Relaxed point defects in Cu2HgSnTeS3 (Cm)

Each is one defect in a periodic cell, named by the atoms that it adds and removes. Nearby atoms may have rearranged, and its site needn't be the most stable one. Unless it was free, the lattice is the bulk crystal's, which may come from another functional.

One interstitial H atom (Cu12HHg6S18Sn6Te6, charge +1), loosely relaxed in HSE06:
49
Lattice="-3.9764 -8.1271 5.6616 3.9764 -8.1271 -5.6616 8.2226 -4.0635 5.6567" pbc="T T T"
S 4.079 -12.168 -1.49
Te 3.974 -8.128 -1.318
Cu 4.098 -13.971 -0.071
Cu 4.022 -5.865 -0.068
Cu 4.076 -10.379 -0.025
Cu 8.137 -9.979 0.033
Cu 0.022 -9.902 -0.03
Cu 0.005 -6.302 -0.003
S 6.116 -14.319 1.083
S 2.05 -14.083 1.065
S 10.169 -14.116 1.126
S 2.036 -10.266 1.124
S 10.172 -10.255 1.135
S 6.093 -10.076 1.13
S 2.032 -6.016 1.129
S 2.048 -2.194 1.063
S 5.992 -6.217 1.184
Hg 1.837 -16.263 2.353
Sn 6.145 -16.295 2.481
Sn 1.959 -12.193 2.618
Hg 6.239 -12.211 2.606
Sn 10.082 -12.194 2.627
Hg 2.128 -8.133 2.626
Sn 1.963 -4.083 2.617
Sn 6.022 -8.172 2.656
S 4.116 -16.519 3.94
S 0.109 -12.191 4.178
S 8.235 -12.165 4.195
S 4.162 -8.169 4.201
Te 8.102 -16.224 4.349
Te 4.092 -12.261 4.309
Te 4.044 -4.068 4.35
H 4.174 -15.238 4.381
Te 0.034 -8.12 4.386
Te 8.11 -8.118 4.369
Cu 8.22 -18.474 5.621
Cu 0.13 -10.394 5.614
Cu 4.213 -9.999 5.603
Cu 4.191 -6.336 5.612
Cu 8.217 -5.858 5.624
Cu 4.114 -13.961 6.25
S 2.166 -10.132 6.739
S 6.199 -10.247 6.807
S 6.25 -14.096 6.878
Hg 6.254 -16.299 8.328
Sn 6.159 -12.137 8.34
Hg 6.27 -8.11 8.292
Hg 2.221 -12.186 8.351
S 4.274 -12.17 9.868

One interstitial H atom (Cu12HHg6S18Sn6Te6, atomic moments summing to 0.7 μB), relaxed in HSE06:
49
Lattice="-3.9764 -8.1271 5.6616 3.9764 -8.1271 -5.6616 8.2226 -4.0635 5.6567" pbc="T T T"
S 4.071 -12.134 -1.531
Te 3.986 -8.133 -1.328
Cu 4.093 -13.923 -0.097
Cu 4.022 -5.87 -0.077
Cu 4.065 -10.377 -0.025
Cu 0.004 -6.292 0.018
Cu 8.111 -10.002 0.099
S 6.139 -14.123 0.968
S 2.06 -14.103 1.067
S 10.164 -14.12 1.13
S 2.036 -10.257 1.137
S 10.166 -10.271 1.143
S 2.04 -6.014 1.139
S 2.06 -2.177 1.059
S 6.056 -10.075 1.159
S 5.987 -6.225 1.18
Sn 6.062 -16.27 2.347
Hg 1.956 -16.257 2.42
Sn 1.982 -12.206 2.604
Hg 6.277 -12.231 2.591
Sn 10.08 -12.205 2.641
Hg 2.137 -8.137 2.637
Sn 1.976 -4.065 2.611
Sn 6.016 -8.165 2.65
S 4.067 -16.549 4.053
S 0.115 -12.213 4.142
S 8.245 -12.16 4.228
S 4.174 -8.165 4.218
Te 4.112 -12.285 4.294
Te 4.082 -4.041 4.327
Te 8.022 -16.238 4.357
Te 0.043 -8.118 4.413
Te 8.104 -8.117 4.369
H 4.156 -15.259 4.455
Cu 8.215 -18.473 5.625
Cu 8.233 -13.995 5.617
Cu 0.136 -10.431 5.6
Cu 4.224 -10.023 5.587
Cu 4.202 -6.309 5.589
Cu 8.215 -5.868 5.649
Cu 4.111 -13.958 6.249
S 2.182 -10.268 6.654
S 6.199 -10.245 6.823
S 6.247 -14.089 6.893
Hg 6.254 -16.303 8.314
Hg 2.257 -12.158 8.306
Hg 6.191 -8.103 8.339
Sn 6.16 -12.132 8.362
S 4.279 -12.183 9.889

One interstitial H atom (Cu12HHg6S18Sn6Te6, charge -1), loosely relaxed in HSE06:
49
Lattice="-3.9764 -8.1271 5.6616 3.9764 -8.1271 -5.6616 8.2226 -4.0635 5.6567" pbc="T T T"
Hg 5.973 -8.113 -2.896
S 4.131 -12.161 -1.37
Te 3.794 -8.059 -1.314
Cu 0.002 -14.453 0.009
Cu 4.091 -10.271 -0.019
Cu 8.173 -9.899 0.004
Cu 4.037 -5.839 -0.035
Cu 4.07 -13.99 0.054
Cu -0.046 -6.212 0.126
S 2.023 -10.286 1.109
S 10.188 -10.174 1.121
S 6.113 -10.07 1.136
S 6.087 -6.173 1.143
S 6.079 -14.276 1.205
S 2.026 -14.125 1.166
S 2.026 -5.941 1.172
S 2.015 -2.116 1.189
Sn 9.951 -12.359 2.406
Hg -1.747 -12.197 2.512
Sn 6.024 -16.234 2.647
Sn 1.981 -12.184 2.641
Hg 2.06 -8.153 2.551
Sn 6.063 -8.132 2.601
Sn 1.993 -4.036 2.694
Hg 6.341 -12.097 2.79
Hg -1.918 -4.095 2.863
S 4.119 -8.208 4.078
S 4.151 -16.246 4.188
S 0.15 -12.117 4.237
Te 8.276 -8.212 4.173
S 8.311 -12.046 4.323
Te 8.076 -16.214 4.42
Te 4.073 -12.202 4.356
Te -0.001 -8.091 4.368
Te 4.084 -4.082 4.446
Cu 8.272 -6.006 5.538
Cu 8.217 -13.914 5.618
Cu 4.139 -9.952 5.639
Cu 3.985 -6.413 5.573
Cu 4.146 -14.449 5.655
Cu 0.082 -10.314 5.708
H 6.225 -7.936 5.761
S 6.158 -6.759 6.394
S 6.181 -14.084 6.789
S 2.124 -10.056 6.837
S 6.125 -10.267 6.892
Hg 2.206 -12.21 8.334
Sn 6.099 -12.216 8.325
S 4.256 -12.216 9.914
